Relaxed structures from a DFT study of the etch step (*C)3Si(OH) + H2O(g) → (*C)2Si(OH)2 + *CH (H2O breaking the Si-C back bond) on 4H-SiC(0001), with one OH on each top Si atom

They can include metastable forms, forms that only their symmetry keeps from distorting, and reference structures, such as a clean host or a free molecule. Many lattices were held, and may come from another functional. Learned potentials proposed many of the starting structures, and made any amorphous part.

A slab (48 C, 26 H, 13 O and 48 Si atoms), relaxed in r2SCAN+rVV10 with the first 36 atoms held:
135
Lattice="10.6518 0 0 -5.3259 9.2248 0 0 0 27.5" pbc="T T F"
H 0 0 6
H 5.326 0 6
H 2.663 1.538 6
H 7.989 1.538 6
H 0 3.075 6
H 5.326 3.075 6
H -2.663 4.613 6
H 2.663 4.613 6
H 0 6.15 6
H 5.326 6.15 6
H -2.663 7.688 6
H 2.663 7.688 6
C 0 0 7.098
C 5.326 0 7.098
C 2.663 1.537 7.098
C 7.989 1.537 7.098
C 0 3.075 7.098
C 5.326 3.075 7.098
C -2.663 4.612 7.098
C 2.663 4.612 7.098
C 0 6.15 7.098
C 5.326 6.15 7.098
C -2.663 7.687 7.098
C 2.663 7.687 7.098
Si 3.551 0 7.729
Si 8.877 0 7.729
Si 0.888 1.537 7.729
Si 6.214 1.537 7.729
Si -1.775 3.075 7.729
Si 3.551 3.075 7.729
Si 0.888 4.612 7.729
Si 6.213 4.612 7.729
Si -1.775 6.15 7.729
Si 3.551 6.15 7.729
Si -4.438 7.687 7.729
Si 0.888 7.687 7.729
C 8.876 0.002 9.616
C 0.886 1.542 9.614
C 6.216 1.537 9.616
C 3.553 3.072 9.614
C 8.875 3.075 9.619
C 0.886 4.612 9.614
C 6.216 4.613 9.617
C -1.777 6.147 9.617
C 3.554 6.148 9.615
C -4.439 7.691 9.616
C 0.887 7.687 9.609
C -1.778 9.221 9.615
Si -0.001 0.008 10.244
Si 2.661 1.536 10.241
Si 5.33 3.075 10.242
Si 2.662 4.609 10.239
Si 0 6.151 10.239
Si 5.332 6.152 10.245
Si -2.666 7.682 10.248
Si 2.663 7.685 10.234
Si -0.001 9.224 10.236
Si 7.99 1.54 10.254
Si -0.003 3.077 10.251
Si -2.662 4.61 10.255
C -0.002 0.013 12.126
C 5.324 0 12.114
C 2.659 1.533 12.121
C 7.99 1.538 12.146
C -0.005 3.081 12.135
C 5.332 3.077 12.123
C -2.658 4.606 12.145
C 2.66 4.605 12.116
C 0.001 6.155 12.115
C 5.334 6.154 12.13
C -2.668 7.677 12.134
C 2.661 7.683 12.111
Si 4.435 1.539 12.74
Si 4.436 4.615 12.738
Si 1.775 6.142 12.742
Si 4.436 7.699 12.737
Si 1.771 9.215 12.744
Si -0.883 1.552 12.79
Si 1.765 3.069 12.77
Si 7.103 3.077 12.788
Si -0.88 4.624 12.78
Si -3.539 6.132 12.797
Si -0.89 7.688 12.75
Si -3.554 9.219 12.756
C 4.436 1.538 14.625
C 1.757 3.059 14.647
C 4.442 4.621 14.619
C 1.785 6.131 14.634
C -0.893 7.699 14.643
C 4.43 7.713 14.617
C -3.554 9.213 14.649
C 1.761 9.186 14.631
C -0.892 1.55 14.703
C 7.088 3.049 14.696
C -0.862 4.661 14.652
C 7.115 6.111 14.709
Si 5.32 0.007 15.233
Si 2.667 1.534 15.232
Si 5.307 3.076 15.223
Si 2.675 4.583 15.226
Si 0.016 6.174 15.24
Si 5.308 6.176 15.21
Si 2.667 7.659 15.222
Si 0.007 0.011 15.252
Si 7.971 1.481 15.256
Si -2.663 7.675 15.255
Si -0.046 3.114 15.414
Si 8.04 4.516 15.447
O -1.651 3.545 16.596
O 5.422 0.085 16.893
O 7.943 1.302 16.929
O 2.842 1.466 16.884
O 5.306 3.137 16.903
O 2.827 4.541 16.882
O 0.122 6.256 16.902
O 5.22 6.291 16.872
O 2.767 7.586 16.887
O -2.562 7.667 16.915
O -5.206 9.219 16.911
O 0.639 3.033 16.991
H 7.134 0.84 17.226
H 8.537 2.892 17.161
H 4.454 3.498 17.225
H 2.038 4.085 17.241
O 7.198 4.856 17.156
H 4.397 6.707 17.194
H 4.64 0.507 17.288
H 2.016 1.723 17.327
H 6.511 4.12 17.268
H 6.623 5.66 17.253
H -0.594 6.765 17.312
H 1.989 7.148 17.274
H 9.918 0.103 17.356
H -3.269 8.165 17.351
H -0.027 3.282 17.64

A slab (48 C, 26 H, 13 O and 48 Si atoms), relaxed in r2SCAN+rVV10 with the first 36 atoms held:
135
Lattice="10.6518 0 0 -5.3259 9.2248 0 0 0 27.5" pbc="T T F"
H 0 0 6
H 5.326 0 6
H 2.663 1.538 6
H 7.989 1.538 6
H 0 3.075 6
H 5.326 3.075 6
H -2.663 4.613 6
H 2.663 4.613 6
H 0 6.15 6
H 5.326 6.15 6
H -2.663 7.688 6
H 2.663 7.688 6
C 0 0 7.098
C 5.326 0 7.098
C 2.663 1.537 7.098
C 7.989 1.537 7.098
C 0 3.075 7.098
C 5.326 3.075 7.098
C -2.663 4.612 7.098
C 2.663 4.612 7.098
C 0 6.15 7.098
C 5.326 6.15 7.098
C -2.663 7.687 7.098
C 2.663 7.687 7.098
Si 3.551 0 7.729
Si 8.877 0 7.729
Si 0.888 1.537 7.729
Si 6.214 1.537 7.729
Si -1.775 3.075 7.729
Si 3.551 3.075 7.729
Si 0.888 4.612 7.729
Si 6.213 4.612 7.729
Si -1.775 6.15 7.729
Si 3.551 6.15 7.729
Si -4.438 7.687 7.729
Si 0.888 7.687 7.729
C 8.877 0.003 9.615
C 0.889 1.536 9.613
C 6.214 1.536 9.616
C -1.776 3.077 9.616
C 3.552 3.075 9.615
C 0.888 4.611 9.614
C 6.214 4.611 9.616
C -1.776 6.15 9.616
C 3.553 6.151 9.615
C -4.438 7.686 9.616
C 0.888 7.687 9.613
C -1.776 9.223 9.616
Si 0 0 10.243
Si 2.664 1.537 10.242
Si 7.988 1.541 10.246
Si 0.001 3.073 10.241
Si 5.328 3.073 10.246
Si -2.664 4.614 10.248
Si 2.664 4.614 10.241
Si 0.001 6.149 10.24
Si 5.328 6.148 10.247
Si -2.664 7.686 10.248
Si 2.664 7.69 10.24
Si 0 9.222 10.243
C 2.664 1.539 12.123
C 7.988 1.545 12.13
C 0.001 3.069 12.12
C 5.329 3.07 12.13
C -2.663 4.617 12.134
C 2.665 4.616 12.122
C 0.001 6.147 12.119
C 5.329 6.145 12.132
C -2.665 7.687 12.133
C 2.664 7.693 12.12
C -5.325 9.223 12.124
C 0 9.219 12.124
Si 1.776 0.005 12.76
Si 7.102 0.006 12.757
Si 4.439 1.529 12.756
Si 9.764 1.533 12.761
Si 1.777 3.08 12.753
Si 7.102 3.083 12.775
Si -0.883 4.607 12.755
Si 4.438 4.606 12.76
Si -3.55 6.151 12.781
Si 1.776 6.157 12.751
Si -0.888 7.679 12.76
Si 4.439 7.684 12.755
C 7.106 0.014 14.646
C 4.445 1.517 14.646
C 1.785 3.088 14.641
C -0.871 4.598 14.632
C 1.785 6.167 14.638
C 4.443 7.678 14.64
C 1.782 0.014 14.651
C 9.769 1.525 14.654
C 7.106 3.092 14.68
C 4.443 4.596 14.652
C -3.546 6.157 14.692
C -0.883 7.668 14.651
Si 8.002 1.548 15.267
Si 2.675 1.555 15.25
Si 0.018 3.06 15.254
Si 5.329 3.054 15.258
Si -2.624 4.623 15.296
Si 2.67 4.63 15.25
Si 0.019 6.128 15.252
Si 5.324 6.139 15.268
Si -2.649 7.706 15.274
Si 2.676 7.705 15.251
Si -5.313 9.207 15.259
Si 0.013 9.2 15.254
O 2.787 1.641 16.903
O 8.114 1.576 16.917
O 5.342 2.94 16.922
O 0.165 2.984 16.899
O -2.344 4.647 16.904
O 2.754 4.714 16.903
O 0.122 6.051 16.901
O 5.281 6.105 16.919
O -2.54 7.807 16.921
O 2.771 7.764 16.901
O -5.197 9.128 16.906
O 0.121 9.131 16.906
H 4.522 2.513 17.242
H 4.404 5.81 17.231
H 1.99 2.02 17.312
H -0.656 2.729 17.348
H 1.935 5.065 17.295
H -0.673 5.636 17.284
H 1.958 8.102 17.312
H -3.331 8.204 17.322
H -0.672 8.749 17.318
H 4.651 8.781 17.326
H 7.277 1.758 17.368
H 7.628 4.617 17.638
H 5.983 3.947 18.315
H 6.193 5.403 18.656
O 6.564 4.529 18.842

A slab (48 C, 26 H, 13 O and 48 Si atoms), relaxed in r2SCAN+rVV10 with the first 36 atoms held:
135
Lattice="10.6518 0 0 -5.3259 9.2248 0 0 0 27.5" pbc="T T F"
H 0 0 6
H 5.326 0 6
H 2.663 1.538 6
H 7.989 1.538 6
H 0 3.075 6
H 5.326 3.075 6
H -2.663 4.613 6
H 2.663 4.613 6
H 0 6.15 6
H 5.326 6.15 6
H -2.663 7.688 6
H 2.663 7.688 6
C 0 0 7.098
C 5.326 0 7.098
C 2.663 1.537 7.098
C 7.989 1.537 7.098
C 0 3.075 7.098
C 5.326 3.075 7.098
C -2.663 4.612 7.098
C 2.663 4.612 7.098
C 0 6.15 7.098
C 5.326 6.15 7.098
C -2.663 7.687 7.098
C 2.663 7.687 7.098
Si 3.551 0 7.729
Si 8.877 0 7.729
Si 0.888 1.537 7.729
Si 6.214 1.537 7.729
Si -1.775 3.075 7.729
Si 3.551 3.075 7.729
Si 0.888 4.612 7.729
Si 6.213 4.612 7.729
Si -1.775 6.15 7.729
Si 3.551 6.15 7.729
Si -4.438 7.687 7.729
Si 0.888 7.687 7.729
C 8.877 0.003 9.614
C 0.889 1.536 9.613
C 6.213 1.536 9.615
C -1.776 3.077 9.616
C 3.552 3.075 9.615
C 0.888 4.612 9.614
C 6.214 4.611 9.616
C -1.776 6.151 9.616
C 3.553 6.151 9.615
C -4.438 7.686 9.616
C 0.888 7.687 9.613
C -1.776 9.223 9.617
Si 0.001 -0.001 10.242
Si 2.664 1.538 10.242
Si 7.989 1.54 10.244
Si 0.001 3.073 10.24
Si 5.327 3.073 10.245
Si -2.664 4.615 10.247
Si 2.664 4.614 10.241
Si 0.001 6.149 10.242
Si 5.329 6.148 10.247
Si -2.664 7.686 10.248
Si 2.664 7.69 10.241
Si -0.001 9.222 10.244
C 2.665 1.541 12.123
C 7.989 1.543 12.126
C 0.001 3.069 12.119
C 5.329 3.07 12.127
C -2.663 4.618 12.132
C 2.664 4.617 12.121
C 0.001 6.147 12.121
C 5.329 6.145 12.132
C -2.665 7.687 12.135
C 2.664 7.694 12.12
C -5.324 9.222 12.122
C -0.001 9.219 12.126
Si 1.776 0.006 12.759
Si 7.101 0.007 12.757
Si 4.44 1.531 12.761
Si 9.764 1.532 12.757
Si 1.776 3.08 12.752
Si 7.104 3.083 12.768
Si -0.884 4.606 12.755
Si 4.439 4.604 12.758
Si -3.55 6.151 12.782
Si 1.777 6.158 12.753
Si -0.887 7.679 12.763
Si 4.438 7.684 12.754
C 1.782 0.018 14.648
C 7.106 0.018 14.645
C 9.769 1.521 14.648
C 1.782 3.09 14.64
C -0.874 4.595 14.633
C 4.442 4.593 14.647
C 1.784 6.169 14.641
C 4.441 7.677 14.638
C 4.446 1.521 14.653
C 7.11 3.094 14.661
C -3.549 6.16 14.7
C -0.883 7.667 14.658
Si 0.015 3.056 15.25
Si 2.67 4.63 15.246
Si 2.676 1.56 15.256
Si 8.001 1.555 15.264
Si 5.341 3.057 15.265
Si -2.631 4.621 15.295
Si 0.018 6.124 15.254
Si 5.314 6.135 15.264
Si -2.652 7.711 15.272
Si 2.674 7.71 15.253
Si -5.315 9.207 15.252
Si 0.014 9.205 15.259
O 2.759 1.635 16.907
O 8.105 1.605 16.912
O 0.147 2.974 16.898
O 5.447 2.991 16.912
O -2.372 4.617 16.908
O 2.763 4.71 16.9
O 0.112 6.027 16.904
O 5.234 6.09 16.917
O -2.587 7.839 16.93
O 2.764 7.784 16.903
O -5.2 9.123 16.903
O 0.124 9.128 16.909
H 4.401 5.674 17.219
H 1.965 2.039 17.299
H 7.319 1.992 17.331
H 4.649 2.642 17.338
H -0.664 2.652 17.324
H 1.961 5.088 17.299
H -0.642 5.52 17.26
H 1.974 8.183 17.304
H -3.336 8.372 17.255
H 4.658 8.749 17.319
H -0.672 8.76 17.324
H 7.689 4.968 17.631
H 6.294 6.048 18.308
H -3.025 6.574 18.834
O 7.044 5.807 18.89

A slab (48 C, 26 H, 13 O and 48 Si atoms), relaxed in r2SCAN+rVV10 with the first 36 atoms held:
135
Lattice="10.6518 0 0 -5.3259 9.2248 0 0 0 27.5" pbc="T T F"
H 0 0 6
H 5.326 0 6
H 2.663 1.538 6
H 7.989 1.538 6
H 0 3.075 6
H 5.326 3.075 6
H -2.663 4.613 6
H 2.663 4.613 6
H 0 6.15 6
H 5.326 6.15 6
H -2.663 7.688 6
H 2.663 7.688 6
C 0 0 7.098
C 5.326 0 7.098
C 2.663 1.537 7.098
C 7.989 1.537 7.098
C 0 3.075 7.098
C 5.326 3.075 7.098
C -2.663 4.612 7.098
C 2.663 4.612 7.098
C 0 6.15 7.098
C 5.326 6.15 7.098
C -2.663 7.687 7.098
C 2.663 7.687 7.098
Si 3.551 0 7.729
Si 8.877 0 7.729
Si 0.888 1.537 7.729
Si 6.214 1.537 7.729
Si -1.775 3.075 7.729
Si 3.551 3.075 7.729
Si 0.888 4.612 7.729
Si 6.213 4.612 7.729
Si -1.775 6.15 7.729
Si 3.551 6.15 7.729
Si -4.438 7.687 7.729
Si 0.888 7.687 7.729
C 3.551 0.001 9.613
C 8.876 0.001 9.616
C 0.887 1.537 9.616
C 6.215 1.536 9.615
C -1.775 3.076 9.616
C 3.551 3.076 9.614
C 0.887 4.61 9.616
C 6.215 4.612 9.615
C -1.775 6.151 9.616
C 3.551 6.151 9.614
C -4.438 7.688 9.615
C 0.887 7.684 9.616
Si 10.651 0 10.246
Si 2.663 1.538 10.241
Si 7.99 1.539 10.246
Si -0.001 3.073 10.247
Si 5.327 3.073 10.242
Si -2.661 4.614 10.245
Si 2.663 4.614 10.243
Si 0 6.146 10.246
Si 5.326 6.149 10.242
Si -2.663 7.689 10.242
Si 2.663 7.688 10.243
Si 0.001 9.222 10.242
C 2.664 1.541 12.121
C 7.992 1.542 12.129
C 0 3.071 12.131
C 5.327 3.071 12.122
C -2.661 4.616 12.129
C 2.664 4.617 12.123
C -0.001 6.142 12.131
C 5.327 6.147 12.123
C -2.662 7.692 12.123
C 2.664 7.689 12.125
C 0.001 9.219 12.122
C 5.325 9.223 12.13
Si 1.776 0.007 12.758
Si 7.102 0.004 12.757
Si -0.886 1.534 12.773
Si 4.439 1.531 12.754
Si 1.778 3.08 12.757
Si 7.101 3.08 12.759
Si -0.888 4.603 12.773
Si 4.439 4.607 12.754
Si -3.55 6.157 12.756
Si 1.775 6.154 12.762
Si -0.887 7.681 12.757
Si 4.439 7.682 12.761
C 1.782 0.017 14.649
C 7.107 0.013 14.643
C 4.447 1.521 14.641
C 1.788 3.09 14.639
C 7.105 3.09 14.65
C 4.447 4.598 14.643
C -3.544 6.169 14.645
C -0.882 7.673 14.648
C -0.88 1.527 14.672
C -0.884 4.594 14.679
C 1.78 6.163 14.656
C 4.444 7.673 14.654
Si 2.681 1.557 15.253
Si 7.997 1.552 15.265
Si 0.029 3.055 15.292
Si 5.336 3.056 15.256
Si -2.662 4.63 15.255
Si 2.68 4.627 15.255
Si 0.012 6.138 15.264
Si 5.338 6.132 15.251
Si -2.649 7.71 15.254
Si 2.675 7.707 15.264
Si -5.31 9.208 15.269
Si 0.015 9.209 15.251
O 2.787 1.632 16.902
O 8.062 1.6 16.905
O 0.281 3.012 16.909
O 5.416 2.982 16.906
O -2.66 4.742 16.921
O 2.814 4.708 16.903
O 5.455 6.042 16.903
O 0.105 6.1 16.919
O -2.548 7.778 16.907
O 2.776 7.782 16.911
O -5.177 9.123 16.913
O 0.116 9.15 16.902
H 7.164 5.167 17.229
H 7.227 1.854 17.328
H 1.982 2.021 17.29
H 4.602 2.62 17.297
H 1.996 5 17.335
H 4.656 5.671 17.314
H -0.747 5.903 17.335
H -3.347 8.161 17.309
H 1.977 8.151 17.321
H -0.699 8.823 17.317
H 4.653 8.858 17.355
H -0.418 2.965 17.606
H -2.058 3.754 18.315
O -1.472 3.278 18.937
H -1.139 3.952 19.538

A slab (48 C, 26 H, 13 O and 48 Si atoms), relaxed in r2SCAN+rVV10 with the first 36 atoms held:
135
Lattice="10.6518 0 0 -5.3259 9.2248 0 0 0 27.5" pbc="T T F"
H 0 0 6
H 5.326 0 6
H 2.663 1.538 6
H 7.989 1.538 6
H 0 3.075 6
H 5.326 3.075 6
H -2.663 4.613 6
H 2.663 4.613 6
H 0 6.15 6
H 5.326 6.15 6
H -2.663 7.688 6
H 2.663 7.688 6
C 0 0 7.098
C 5.326 0 7.098
C 2.663 1.537 7.098
C 7.989 1.537 7.098
C 0 3.075 7.098
C 5.326 3.075 7.098
C -2.663 4.612 7.098
C 2.663 4.612 7.098
C 0 6.15 7.098
C 5.326 6.15 7.098
C -2.663 7.687 7.098
C 2.663 7.687 7.098
Si 3.551 0 7.729
Si 8.877 0 7.729
Si 0.888 1.537 7.729
Si 6.214 1.537 7.729
Si -1.775 3.075 7.729
Si 3.551 3.075 7.729
Si 0.888 4.612 7.729
Si 6.213 4.612 7.729
Si -1.775 6.15 7.729
Si 3.551 6.15 7.729
Si -4.438 7.687 7.729
Si 0.888 7.687 7.729
C 8.876 0.001 9.616
C 0.888 1.538 9.613
C 6.213 1.539 9.616
C -1.776 3.075 9.616
C 3.552 3.074 9.615
C 0.888 4.613 9.614
C 6.214 4.614 9.616
C -1.776 6.148 9.616
C 3.552 6.15 9.615
C -4.438 7.689 9.616
C 0.888 7.688 9.613
C -1.775 9.222 9.615
Si 0 0.003 10.242
Si 5.326 0 10.243
Si 2.664 1.535 10.241
Si 7.987 1.539 10.247
Si 0 3.076 10.241
Si 5.328 3.077 10.247
Si 2.664 4.611 10.242
Si 7.987 4.61 10.249
Si 0.001 6.152 10.242
Si 5.328 6.152 10.245
Si -2.663 7.684 10.246
Si 2.663 7.687 10.242
C 0 0.006 12.123
C 5.327 0.002 12.124
C 2.664 1.532 12.12
C 7.987 1.537 12.133
C 0.001 3.078 12.119
C 5.329 3.079 12.132
C 2.665 4.608 12.122
C 7.988 4.608 12.134
C 0.001 6.155 12.121
C 5.328 6.154 12.129
C -2.664 7.68 12.13
C 2.664 7.685 12.123
Si -0.888 1.545 12.76
Si 4.438 1.54 12.756
Si 1.776 3.068 12.752
Si 7.101 3.073 12.781
Si -0.883 4.618 12.756
Si 4.438 4.618 12.761
Si 1.777 6.144 12.754
Si 7.102 6.142 12.774
Si -0.888 7.691 12.761
Si 4.439 7.695 12.756
Si -3.551 9.219 12.757
Si 1.776 9.219 12.761
C 4.443 1.546 14.64
C 1.784 3.057 14.639
C -0.872 4.627 14.633
C 1.784 6.136 14.642
C 4.445 7.708 14.645
C -3.546 9.21 14.645
C -0.883 1.557 14.65
C 7.105 3.067 14.692
C 4.443 4.628 14.652
C 7.106 6.133 14.679
C -0.883 7.7 14.654
C 1.782 9.209 14.652
Si 0.013 0.025 15.254
Si 5.338 0.016 15.259
Si 2.675 1.519 15.251
Si 8.002 1.518 15.274
Si 0.018 3.097 15.252
Si 5.323 3.085 15.268
Si -2.626 4.602 15.297
Si 2.67 4.593 15.251
Si 0.018 6.164 15.254
Si 5.329 6.171 15.258
Si -2.65 7.677 15.267
Si 2.676 7.669 15.251
O 0.119 0.097 16.905
O 5.453 0.096 16.906
O 8.111 1.416 16.921
O 2.769 1.46 16.901
O 5.275 3.117 16.92
O 0.122 3.174 16.901
O 2.754 4.509 16.903
O -2.348 4.577 16.905
O 0.165 6.242 16.9
O 5.34 6.284 16.921
O -2.537 7.649 16.917
O 2.791 7.58 16.904
H 4.399 3.42 17.229
H 4.52 6.709 17.242
H 4.651 0.445 17.327
H 9.978 0.482 17.315
H 7.321 1.015 17.321
H 1.956 1.121 17.311
H -0.673 3.592 17.284
H 1.936 4.154 17.295
H -0.654 6.502 17.348
H 1.995 7.198 17.313
H -3.372 7.459 17.369
H 7.621 4.598 17.639
H 5.976 5.273 18.325
H 6.173 3.805 18.612
O 6.55 4.668 18.834

A slab (48 C, 26 H, 13 O and 48 Si atoms), relaxed in r2SCAN+rVV10 with the first 36 atoms held:
135
Lattice="10.6518 0 0 -5.3259 9.2248 0 0 0 27.5" pbc="T T F"
H 0 0 6
H 5.326 0 6
H 2.663 1.538 6
H 7.989 1.538 6
H 0 3.075 6
H 5.326 3.075 6
H -2.663 4.613 6
H 2.663 4.613 6
H 0 6.15 6
H 5.326 6.15 6
H -2.663 7.688 6
H 2.663 7.688 6
C 0 0 7.098
C 5.326 0 7.098
C 2.663 1.537 7.098
C 7.989 1.537 7.098
C 0 3.075 7.098
C 5.326 3.075 7.098
C -2.663 4.612 7.098
C 2.663 4.612 7.098
C 0 6.15 7.098
C 5.326 6.15 7.098
C -2.663 7.687 7.098
C 2.663 7.687 7.098
Si 3.551 0 7.729
Si 8.877 0 7.729
Si 0.888 1.537 7.729
Si 6.214 1.537 7.729
Si -1.775 3.075 7.729
Si 3.551 3.075 7.729
Si 0.888 4.612 7.729
Si 6.213 4.612 7.729
Si -1.775 6.15 7.729
Si 3.551 6.15 7.729
Si -4.438 7.687 7.729
Si 0.888 7.687 7.729
C 0.88 1.548 9.617
C 6.212 1.533 9.607
C -1.778 3.081 9.62
C 3.545 3.075 9.599
C 0.888 4.619 9.621
C 6.219 4.613 9.621
C -1.778 6.147 9.63
C 3.564 6.148 9.617
C -4.432 7.689 9.621
C 0.886 7.681 9.619
C -1.78 9.221 9.619
C 3.554 9.219 9.598
Si -0.001 0.003 10.234
Si 2.658 1.543 10.231
Si 7.994 1.528 10.218
Si 5.316 3.074 10.22
Si 2.669 4.613 10.236
Si 2.67 7.684 10.231
Si -0.003 9.22 10.239
Si -0.007 3.092 10.258
Si -2.662 4.615 10.276
Si -0.006 6.147 10.267
Si 5.343 6.151 10.259
Si -2.662 7.682 10.267
C -0.003 0.008 12.108
C 2.653 1.549 12.103
C 7.999 1.514 12.079
C 5.303 3.07 12.082
C 2.676 4.615 12.111
C 2.676 7.682 12.1
C -0.002 9.221 12.118
C -0.011 3.105 12.154
C 7.977 4.597 12.19
C -0.01 6.146 12.166
C 5.356 6.153 12.156
C -2.661 7.681 12.17
Si 1.767 0.021 12.735
Si 4.427 1.536 12.729
Si -0.886 1.55 12.741
Si 7.067 3.013 12.687
Si 1.792 6.152 12.737
Si 1.78 9.211 12.727
Si 1.773 3.094 12.752
Si 4.453 4.616 12.754
Si -0.88 7.695 12.798
Si 4.45 7.691 12.751
Si -0.915 4.627 12.867
Si -3.527 6.139 12.866
C 6.996 2.883 14.529
C 1.747 0.083 14.604
C 4.411 1.529 14.61
C -0.885 1.576 14.626
C 1.779 3.124 14.635
C 4.483 4.623 14.645
C 1.845 6.167 14.596
C 4.472 7.705 14.632
C 1.785 9.195 14.604
H 7.538 3.799 14.697
C -0.872 7.712 14.713
C -0.877 4.678 14.833
C -3.503 6.216 14.831
Si -0.016 0.041 15.227
Si 7.993 1.482 15.194
Si 2.651 1.591 15.209
Si 5.288 3.039 15.229
Si 2.708 4.639 15.24
Si 2.71 7.697 15.231
Si 5.345 0.022 15.258
Si 0.01 3.105 15.31
Si 0.136 6.207 15.309
Si 5.343 6.171 15.314
Si -2.68 7.845 15.286
Si -2.391 5.121 15.948
O 10.521 0.143 16.879
O 2.622 1.55 16.878
O 7.97 1.53 16.859
O 5.147 2.872 16.875
O 7.478 4.058 16.907
O 2.798 4.67 16.888
O 0.608 6.229 16.913
O 2.802 7.733 16.873
O -2.884 8.138 16.921
O 0.01 9.215 16.901
O 0.015 3.097 16.953
O 5.3 6.19 16.961
H 7.819 3.148 17.065
O -1.783 6.029 17.177
H -2.759 9.08 17.177
H 5.689 0.793 17.311
H 8.684 0.998 17.253
H 3.318 2.111 17.267
H 5.685 3.537 17.338
H 1.976 5.05 17.255
H 4.419 5.979 17.313
H 1.952 7.471 17.27
H 5.353 8.524 17.331
H 0.515 2.377 17.362
H -2.239 6.879 17.426
H -0.212 6.156 17.451

A slab (48 C, 26 H, 13 O and 48 Si atoms), relaxed in r2SCAN+rVV10 with the first 36 atoms held:
135
Lattice="10.6518 0 0 -5.3259 9.2248 0 0 0 27.5" pbc="T T F"
H 0 0 6
H 5.326 0 6
H 2.663 1.538 6
H 7.989 1.538 6
H 0 3.075 6
H 5.326 3.075 6
H -2.663 4.613 6
H 2.663 4.613 6
H 0 6.15 6
H 5.326 6.15 6
H -2.663 7.688 6
H 2.663 7.688 6
C 0 0 7.098
C 5.326 0 7.098
C 2.663 1.537 7.098
C 7.989 1.537 7.098
C 0 3.075 7.098
C 5.326 3.075 7.098
C -2.663 4.612 7.098
C 2.663 4.612 7.098
C 0 6.15 7.098
C 5.326 6.15 7.098
C -2.663 7.687 7.098
C 2.663 7.687 7.098
Si 3.551 0 7.729
Si 8.877 0 7.729
Si 0.888 1.537 7.729
Si 6.214 1.537 7.729
Si -1.775 3.075 7.729
Si 3.551 3.075 7.729
Si 0.888 4.612 7.729
Si 6.213 4.612 7.729
Si -1.775 6.15 7.729
Si 3.551 6.15 7.729
Si -4.438 7.687 7.729
Si 0.888 7.687 7.729
C 0.88 1.548 9.617
C 6.211 1.533 9.607
C -1.779 3.08 9.62
C 3.544 3.075 9.598
C 0.886 4.619 9.62
C 6.22 4.613 9.62
C -1.778 6.149 9.63
C 3.564 6.148 9.616
C -4.432 7.69 9.621
C 0.887 7.681 9.619
C -1.78 9.221 9.62
C 3.555 9.219 9.599
Si -0.001 0.005 10.237
Si 2.658 1.542 10.233
Si 7.993 1.527 10.219
Si 5.315 3.074 10.219
Si 2.668 4.613 10.235
Si 2.67 7.684 10.231
Si -0.003 9.22 10.24
Si -0.008 3.091 10.258
Si -2.662 4.615 10.274
Si -0.006 6.148 10.266
Si 5.343 6.151 10.258
Si -2.663 7.683 10.269
C -0.003 0.01 12.113
C 2.653 1.548 12.105
C 7.996 1.512 12.081
C 5.301 3.07 12.079
C 2.673 4.614 12.108
C 2.677 7.682 12.102
C -0.004 9.222 12.12
C -0.013 3.103 12.155
C 7.98 4.597 12.187
C -0.009 6.148 12.166
C 5.357 6.153 12.154
C -2.662 7.682 12.173
Si 1.768 0.023 12.744
Si 4.425 1.537 12.735
Si -0.891 1.551 12.746
Si 7.066 3.016 12.684
Si 4.451 4.616 12.747
Si 1.793 6.151 12.735
Si 1.778 9.209 12.727
Si 1.772 3.091 12.752
Si -0.882 7.696 12.798
Si 4.453 7.69 12.751
Si -0.911 4.628 12.865
Si -3.526 6.136 12.865
C 6.995 2.886 14.519
C 1.753 0.085 14.618
C 4.41 1.533 14.616
C -0.894 1.572 14.637
C 1.773 3.121 14.631
C 4.476 4.623 14.629
C 1.849 6.168 14.598
C 4.479 7.703 14.635
C 1.783 9.186 14.609
H 7.539 3.8 14.695
C -0.87 7.718 14.716
C -0.863 4.682 14.828
C -3.497 6.207 14.826
Si -0.006 0.034 15.225
Si 5.347 0.037 15.25
Si 7.985 1.479 15.198
Si 2.652 1.598 15.242
Si 5.29 3.048 15.234
Si 2.706 4.632 15.226
Si 2.72 7.691 15.222
Si 0.005 3.1 15.31
Si 0.14 6.214 15.309
Si 5.35 6.155 15.311
Si -2.671 7.842 15.287
Si -2.373 5.108 15.942
O 0.06 0.04 16.89
O 5.493 0.114 16.9
O 7.995 1.47 16.862
O 2.646 1.635 16.893
O 5.182 2.96 16.872
O 7.553 4.034 16.925
O 2.77 4.631 16.884
O 0.623 6.257 16.913
O 2.859 7.733 16.87
O -2.753 8.183 16.924
O -0.025 3.07 16.952
H 7.848 3.103 17.044
O 5.328 6.105 16.953
H 7.193 1.037 17.213
H 2.849 2.519 17.242
H 1.955 5.034 17.243
O -1.766 6.034 17.159
H -3.56 8.665 17.193
H 4.755 0.572 17.331
H 5.775 3.608 17.29
H 4.467 5.85 17.321
H 2.032 7.462 17.304
H 4.619 8.83 17.302
H 0.123 2.201 17.351
H -2.262 6.859 17.42
H -0.196 6.185 17.453
